Relaxed crystal structures

ZnBe2S3 (Pmn21), relaxed in r2SCAN:
{"group": "Pmn2_1", "cell": {"a": 3.556, "b": 10.761, "c": 5.028}, "sites": [["Zn", "2a", 0, 0.0924, 0], ["Be", "2a", 0, 0.7358, -0.0004], ["Be", "2a", 0, 0.4224, -0.0055], ["S", "2a", 0, 0.9025, 0.7853], ["S", "2a", 0, 0.2681, 0.7354], ["S", "2a", 0, 0.5805, 0.7389]]}

ZnBe2S3 (Cmc21), relaxed in r2SCAN:
{"group": "Cmc2_1", "cell": {"a": 10.664, "b": 6.16, "c": 5.84}, "sites": [["Zn", "4a", 0, 0.3265, 0], ["Be", "8b", 0.3299, 0.3373, -0.0009], ["S", "4a", 0, 0.3084, 0.3968], ["S", "8b", 0.3206, 0.3451, 0.3635]]}

BeS (P63mc), relaxed in r2SCAN:
{"group": "P6_3mc", "cell": {"a": 3.434, "c": 5.66}, "sites": [["Be", "2b", "1/3", "2/3", 0], ["S", "2b", "1/3", "2/3", 0.374]]}
